Relaxed structures from a DFT study of the surface groups on hydroxylated wurtzite ZnO(10-10), with 3.0 terminal OH, 3.0 bridging OH and 3.0 H2O per nm²

They can include metastable forms, forms that only their symmetry keeps from distorting, and reference structures, such as a clean host or a free molecule. Many lattices were held, and may come from another functional. Learned potentials proposed many of the starting structures, and made any amorphous part.

A slab (32 H, 80 O and 64 Zn atoms), relaxed in r2SCAN+rVV10 with the first 88 atoms held:
176
Lattice="12.9027 0 0 0 10.3924 0 0 0 24" pbc="T T F"
H 1.854 4.167 4.753
H 8.318 4.17 4.758
H 1.847 9.373 4.75
H 8.319 9.37 4.758
H 6.069 4.037 5.32
H 12.515 4.037 5.319
H 6.075 9.238 5.321
H 12.517 9.236 5.318
O 1.286 4.003 5.511
O 5.088 4.026 5.515
O 7.744 4.007 5.512
O 11.533 4.026 5.514
O 1.282 9.206 5.51
O 5.092 9.226 5.514
O 7.748 9.205 5.513
O 11.533 9.224 5.51
H 4.942 3.122 5.926
H 11.389 3.121 5.924
H 4.946 8.321 5.921
H 11.388 8.32 5.919
H 1.544 2.453 6.312
H 7.999 2.456 6.315
H 1.546 7.647 6.311
H 8.002 7.651 6.315
Zn 4.858 0.016 7.137
Zn 11.308 0.016 7.134
O 1.598 1.899 7.137
O 4.84 1.925 7.099
O 8.049 1.902 7.139
O 11.291 1.925 7.097
Zn 1.596 5.087 7.076
Zn 8.048 5.091 7.077
Zn 4.857 5.213 7.138
Zn 11.308 5.212 7.138
O 1.599 7.095 7.136
O 4.841 7.121 7.097
O 8.051 7.097 7.14
O 11.292 7.121 7.097
Zn 1.595 10.286 7.076
Zn 8.048 10.287 7.08
Zn 3.285 2.573 8.036
Zn 9.738 2.574 8.038
O 3.223 4.545 8.04
O 9.675 4.546 8.042
Zn 3.287 7.769 8.035
Zn 9.739 7.77 8.038
O 3.223 9.742 8.039
O 9.676 9.742 8.042
Zn 6.37 2.577 8.084
Zn 12.822 2.575 8.083
O 0.008 4.541 8.115
O 6.46 4.542 8.116
Zn 6.372 7.772 8.083
Zn 12.823 7.772 8.082
O 0.007 9.737 8.115
O 6.46 9.737 8.117
O 0 1.941 9.93
O 3.217 1.942 9.895
O 6.451 1.942 9.931
O 9.669 1.943 9.896
Zn 3.221 5.161 9.919
Zn 9.673 5.161 9.921
O 0 7.138 9.93
O 3.217 7.139 9.894
O 6.451 7.138 9.931
O 9.669 7.139 9.897
Zn 3.221 10.357 9.919
Zn 9.673 10.357 9.921
Zn 0.002 5.164 9.967
Zn 6.453 5.164 9.968
Zn 0.001 10.359 9.967
Zn 6.452 10.36 9.968
Zn 1.617 2.58 10.83
Zn 4.825 2.575 10.832
Zn 8.068 2.58 10.83
Zn 11.278 2.576 10.832
Zn 1.617 7.777 10.829
Zn 4.826 7.771 10.831
Zn 8.068 7.777 10.83
Zn 11.279 7.772 10.832
O 1.624 4.546 10.886
O 4.824 4.545 10.881
O 8.075 4.546 10.886
O 11.277 4.545 10.881
O 1.623 9.742 10.886
O 4.824 9.74 10.881
O 8.075 9.743 10.886
O 11.276 9.74 10.882
Zn 1.617 0.02 12.738
Zn 4.85 0.016 12.733
Zn 8.068 0.02 12.738
Zn 11.302 0.016 12.734
O 1.616 1.991 12.712
O 4.86 1.989 12.715
O 8.067 1.991 12.712
O 11.312 1.989 12.715
Zn 1.617 5.216 12.738
Zn 4.85 5.212 12.733
Zn 8.068 5.217 12.738
Zn 11.302 5.212 12.733
O 1.617 7.187 12.711
O 4.861 7.185 12.715
O 8.068 7.187 12.712
O 11.313 7.185 12.715
Zn 3.237 2.62 13.639
Zn 9.688 2.62 13.639
Zn 3.238 7.816 13.639
Zn 9.689 7.816 13.638
Zn 0.018 2.619 13.675
Zn 6.468 2.619 13.675
O 0.012 4.598 13.693
O 3.232 4.594 13.664
O 6.463 4.598 13.693
O 9.684 4.594 13.664
Zn 0.019 7.815 13.675
Zn 6.469 7.815 13.675
O 0.012 9.794 13.693
O 3.232 9.79 13.664
O 6.463 9.794 13.693
O 9.684 9.79 13.664
Zn 3.329 0.039 15.51
Zn 9.781 0.039 15.51
O 3.236 2.008 15.492
O 9.687 2.008 15.492
Zn 3.329 5.235 15.51
Zn 9.781 5.235 15.51
O 3.237 7.204 15.492
O 9.688 7.204 15.491
Zn 6.407 0.034 15.558
Zn 12.859 0.034 15.559
O 0.011 2.013 15.559
O 6.461 2.013 15.559
Zn 6.408 5.23 15.559
Zn 12.859 5.23 15.559
O 0.011 7.209 15.558
O 6.462 7.209 15.559
Zn 1.638 2.553 16.521
Zn 8.089 2.553 16.521
Zn 4.836 2.691 16.482
Zn 11.287 2.691 16.48
O 1.646 4.566 16.462
O 4.855 4.601 16.516
O 8.097 4.566 16.461
O 11.307 4.6 16.516
Zn 1.639 7.749 16.521
Zn 8.09 7.749 16.521
Zn 4.836 7.887 16.481
Zn 11.288 7.887 16.48
O 1.646 9.762 16.462
O 4.855 9.797 16.516
O 8.097 9.762 16.462
O 11.306 9.797 16.516
H 1.697 5.125 17.286
H 8.149 5.125 17.285
H 1.697 10.321 17.285
H 8.148 10.321 17.285
H 4.748 0.604 17.691
H 11.2 0.604 17.691
H 4.749 5.8 17.691
H 11.199 5.8 17.69
O 1.949 1.479 18.096
O 4.602 1.508 18.104
O 8.4 1.479 18.095
O 11.053 1.508 18.103
O 1.95 6.675 18.096
O 4.602 6.704 18.104
O 8.401 6.674 18.095
O 11.053 6.704 18.103
H 3.616 1.521 18.292
H 10.067 1.52 18.291
H 3.617 6.717 18.292
H 10.068 6.718 18.292
H 1.375 1.648 18.849
H 7.827 1.648 18.849
H 1.372 6.84 18.847
H 7.83 6.846 18.849

A slab (32 H, 80 O and 64 Zn atoms), relaxed in rev-vdW-DF2 with the first 88 atoms held:
176
Lattice="12.9027 0 0 0 10.3924 0 0 0 24" pbc="T T F"
H 1.854 4.167 4.753
H 8.318 4.17 4.758
H 1.847 9.373 4.75
H 8.319 9.37 4.758
H 6.069 4.037 5.32
H 12.515 4.037 5.319
H 6.075 9.238 5.321
H 12.517 9.236 5.318
O 1.286 4.003 5.511
O 5.088 4.026 5.515
O 7.744 4.007 5.512
O 11.533 4.026 5.514
O 1.282 9.206 5.51
O 5.092 9.226 5.514
O 7.748 9.205 5.513
O 11.533 9.224 5.51
H 4.942 3.122 5.926
H 11.389 3.121 5.924
H 4.946 8.321 5.921
H 11.388 8.32 5.919
H 1.544 2.453 6.312
H 7.999 2.456 6.315
H 1.546 7.647 6.311
H 8.002 7.651 6.315
Zn 4.858 0.016 7.137
Zn 11.308 0.016 7.134
O 1.598 1.899 7.137
O 4.84 1.925 7.099
O 8.049 1.902 7.139
O 11.291 1.925 7.097
Zn 1.596 5.087 7.076
Zn 8.048 5.091 7.077
Zn 4.857 5.213 7.138
Zn 11.308 5.212 7.138
O 1.599 7.095 7.136
O 4.841 7.121 7.097
O 8.051 7.097 7.14
O 11.292 7.121 7.097
Zn 1.595 10.286 7.076
Zn 8.048 10.287 7.08
Zn 3.285 2.573 8.036
Zn 9.738 2.574 8.038
O 3.223 4.545 8.04
O 9.675 4.546 8.042
Zn 3.287 7.769 8.035
Zn 9.739 7.77 8.038
O 3.223 9.742 8.039
O 9.676 9.742 8.042
Zn 6.37 2.577 8.084
Zn 12.822 2.575 8.083
O 0.008 4.541 8.115
O 6.46 4.542 8.116
Zn 6.372 7.772 8.083
Zn 12.823 7.772 8.082
O 0.007 9.737 8.115
O 6.46 9.737 8.117
O 0 1.941 9.93
O 3.217 1.942 9.895
O 6.451 1.942 9.931
O 9.669 1.943 9.896
Zn 3.221 5.161 9.919
Zn 9.673 5.161 9.921
O 0 7.138 9.93
O 3.217 7.139 9.894
O 6.451 7.138 9.931
O 9.669 7.139 9.897
Zn 3.221 10.357 9.919
Zn 9.673 10.357 9.921
Zn 0.002 5.164 9.967
Zn 6.453 5.164 9.968
Zn 0.001 10.359 9.967
Zn 6.452 10.36 9.968
Zn 1.617 2.58 10.83
Zn 4.825 2.575 10.832
Zn 8.068 2.58 10.83
Zn 11.278 2.576 10.832
Zn 1.617 7.777 10.829
Zn 4.826 7.771 10.831
Zn 8.068 7.777 10.83
Zn 11.279 7.772 10.832
O 1.624 4.546 10.886
O 4.824 4.545 10.881
O 8.075 4.546 10.886
O 11.277 4.545 10.881
O 1.623 9.742 10.886
O 4.824 9.74 10.881
O 8.075 9.743 10.886
O 11.276 9.74 10.882
O 1.598 1.965 12.726
O 4.841 1.963 12.731
O 8.05 1.966 12.727
O 11.293 1.963 12.731
O 1.598 7.162 12.726
O 4.841 7.159 12.731
O 8.05 7.162 12.727
O 11.293 7.159 12.731
Zn 1.608 5.181 12.764
Zn 4.84 5.175 12.758
Zn 8.059 5.181 12.764
Zn 11.292 5.175 12.758
Zn 1.608 10.377 12.764
Zn 4.84 10.371 12.758
Zn 8.059 10.377 12.764
Zn 11.292 10.372 12.758
Zn 3.216 2.569 13.693
Zn 6.449 2.568 13.727
Zn 9.668 2.569 13.692
Zn 12.9 2.568 13.727
O 0.001 4.56 13.736
O 3.222 4.556 13.711
O 6.452 4.56 13.736
O 9.673 4.556 13.711
Zn 3.216 7.765 13.692
Zn 6.449 7.765 13.727
Zn 9.668 7.765 13.692
Zn 12.9 7.765 13.727
O 0.001 9.756 13.736
O 3.221 9.752 13.711
O 6.452 9.756 13.736
O 9.673 9.752 13.711
O 3.21 1.963 15.563
O 6.447 1.97 15.626
O 9.661 1.964 15.562
O 12.899 1.97 15.626
Zn 3.301 5.181 15.573
Zn 6.384 5.18 15.612
Zn 9.752 5.181 15.572
Zn 12.836 5.18 15.612
O 3.21 7.16 15.562
O 6.447 7.166 15.625
O 9.661 7.16 15.562
O 12.899 7.166 15.626
Zn 3.301 10.377 15.573
Zn 6.384 10.377 15.612
Zn 9.752 10.377 15.573
Zn 12.836 10.377 15.612
Zn 1.62 2.508 16.633
Zn 8.071 2.508 16.632
Zn 4.816 2.629 16.576
Zn 11.268 2.629 16.576
O 1.62 4.52 16.554
O 8.071 4.52 16.553
O 4.833 4.55 16.601
O 11.285 4.55 16.601
Zn 1.62 7.704 16.633
Zn 8.071 7.704 16.632
Zn 4.816 7.825 16.576
Zn 11.268 7.825 16.576
O 1.62 9.717 16.554
O 4.833 9.746 16.601
O 8.071 9.717 16.554
O 11.285 9.746 16.601
H 1.67 5.092 17.386
H 8.121 5.092 17.386
H 1.67 10.288 17.387
H 8.121 10.288 17.386
H 4.735 0.517 17.774
H 11.186 0.518 17.774
H 4.734 5.714 17.774
H 11.184 5.713 17.773
O 1.923 1.405 18.207
O 4.594 1.431 18.208
O 8.375 1.405 18.207
O 11.045 1.431 18.208
O 1.922 6.601 18.208
O 4.593 6.627 18.208
O 8.373 6.6 18.207
O 11.045 6.627 18.208
H 3.601 1.444 18.411
H 10.052 1.444 18.41
H 3.6 6.64 18.41
H 10.051 6.641 18.411
H 1.327 1.567 18.957
H 7.777 1.566 18.957
H 1.329 6.768 18.96
H 7.78 6.767 18.959

A slab (32 H, 80 O and 64 Zn atoms), relaxed in PBEsol with the first 88 atoms held:
176
Lattice="12.9027 0 0 0 10.3924 0 0 0 24" pbc="T T F"
H 1.854 4.167 4.753
H 8.318 4.17 4.758
H 1.847 9.373 4.75
H 8.319 9.37 4.758
H 6.069 4.037 5.32
H 12.515 4.037 5.319
H 6.075 9.238 5.321
H 12.517 9.236 5.318
O 1.286 4.003 5.511
O 5.088 4.026 5.515
O 7.744 4.007 5.512
O 11.533 4.026 5.514
O 1.282 9.206 5.51
O 5.092 9.226 5.514
O 7.748 9.205 5.513
O 11.533 9.224 5.51
H 4.942 3.122 5.926
H 11.389 3.121 5.924
H 4.946 8.321 5.921
H 11.388 8.32 5.919
H 1.544 2.453 6.312
H 7.999 2.456 6.315
H 1.546 7.647 6.311
H 8.002 7.651 6.315
Zn 4.858 0.016 7.137
Zn 11.308 0.016 7.134
O 1.598 1.899 7.137
O 4.84 1.925 7.099
O 8.049 1.902 7.139
O 11.291 1.925 7.097
Zn 1.596 5.087 7.076
Zn 8.048 5.091 7.077
Zn 4.857 5.213 7.138
Zn 11.308 5.212 7.138
O 1.599 7.095 7.136
O 4.841 7.121 7.097
O 8.051 7.097 7.14
O 11.292 7.121 7.097
Zn 1.595 10.286 7.076
Zn 8.048 10.287 7.08
Zn 3.285 2.573 8.036
Zn 9.738 2.574 8.038
O 3.223 4.545 8.04
O 9.675 4.546 8.042
Zn 3.287 7.769 8.035
Zn 9.739 7.77 8.038
O 3.223 9.742 8.039
O 9.676 9.742 8.042
Zn 6.37 2.577 8.084
Zn 12.822 2.575 8.083
O 0.008 4.541 8.115
O 6.46 4.542 8.116
Zn 6.372 7.772 8.083
Zn 12.823 7.772 8.082
O 0.007 9.737 8.115
O 6.46 9.737 8.117
O 0 1.941 9.93
O 3.217 1.942 9.895
O 6.451 1.942 9.931
O 9.669 1.943 9.896
Zn 3.221 5.161 9.919
Zn 9.673 5.161 9.921
O 0 7.138 9.93
O 3.217 7.139 9.894
O 6.451 7.138 9.931
O 9.669 7.139 9.897
Zn 3.221 10.357 9.919
Zn 9.673 10.357 9.921
Zn 0.002 5.164 9.967
Zn 6.453 5.164 9.968
Zn 0.001 10.359 9.967
Zn 6.452 10.36 9.968
Zn 1.617 2.58 10.83
Zn 4.825 2.575 10.832
Zn 8.068 2.58 10.83
Zn 11.278 2.576 10.832
Zn 1.617 7.777 10.829
Zn 4.826 7.771 10.831
Zn 8.068 7.777 10.83
Zn 11.279 7.772 10.832
O 1.624 4.546 10.886
O 4.824 4.545 10.881
O 8.075 4.546 10.886
O 11.277 4.545 10.881
O 1.623 9.742 10.886
O 4.824 9.74 10.881
O 8.075 9.743 10.886
O 11.276 9.74 10.882
O 1.596 1.964 12.709
O 4.845 1.96 12.712
O 8.047 1.964 12.709
O 11.297 1.961 12.712
Zn 1.606 5.189 12.744
Zn 4.844 5.182 12.739
Zn 8.057 5.189 12.745
Zn 11.295 5.183 12.739
O 1.596 7.16 12.709
O 4.845 7.157 12.712
O 8.047 7.16 12.709
O 11.297 7.157 12.712
Zn 1.606 10.385 12.744
Zn 4.843 10.379 12.739
Zn 8.057 10.385 12.745
Zn 11.295 10.379 12.739
Zn 3.218 2.579 13.637
Zn 9.67 2.579 13.637
Zn 3.218 7.775 13.637
Zn 9.67 7.775 13.637
Zn 6.448 2.577 13.686
Zn 12.899 2.577 13.686
O 0.002 4.559 13.694
O 3.222 4.555 13.66
O 6.453 4.559 13.694
O 9.674 4.555 13.66
Zn 6.448 7.774 13.685
Zn 12.899 7.774 13.686
O 0.002 9.755 13.694
O 3.222 9.751 13.66
O 6.453 9.755 13.694
O 9.674 9.751 13.66
O 3.212 1.961 15.488
O 9.663 1.961 15.488
Zn 3.3 5.187 15.506
Zn 9.751 5.187 15.505
O 3.212 7.158 15.488
O 9.663 7.157 15.488
Zn 3.3 10.383 15.505
Zn 9.751 10.383 15.505
O 6.446 1.969 15.57
O 12.898 1.969 15.57
Zn 6.388 5.187 15.557
Zn 12.839 5.187 15.557
O 6.446 7.165 15.57
O 12.898 7.165 15.57
Zn 6.388 10.383 15.556
Zn 12.839 10.383 15.557
Zn 1.627 2.525 16.525
Zn 8.078 2.524 16.524
Zn 4.812 2.63 16.494
Zn 11.264 2.63 16.494
O 1.622 4.525 16.471
O 4.832 4.547 16.516
O 8.074 4.525 16.47
O 11.283 4.547 16.516
Zn 1.627 7.721 16.525
Zn 8.078 7.721 16.524
Zn 4.812 7.826 16.493
Zn 11.264 7.826 16.494
O 1.622 9.721 16.471
O 4.831 9.743 16.516
O 8.074 9.721 16.47
O 11.283 9.743 16.516
H 1.685 5.136 17.29
H 8.137 5.136 17.289
H 1.685 10.332 17.29
H 8.136 10.331 17.289
H 4.715 0.5 17.621
H 11.166 0.5 17.621
H 4.718 5.697 17.622
H 11.164 5.696 17.621
O 1.938 1.376 18.065
O 4.563 1.414 18.074
O 8.39 1.376 18.064
O 11.014 1.414 18.074
O 1.938 6.573 18.065
O 4.563 6.611 18.074
O 8.389 6.572 18.064
O 11.014 6.611 18.074
H 3.555 1.421 18.247
H 10.006 1.422 18.247
H 3.555 6.616 18.245
H 10.006 6.619 18.248
H 1.361 1.523 18.832
H 7.813 1.524 18.832
H 1.36 6.72 18.832
H 7.816 6.724 18.834
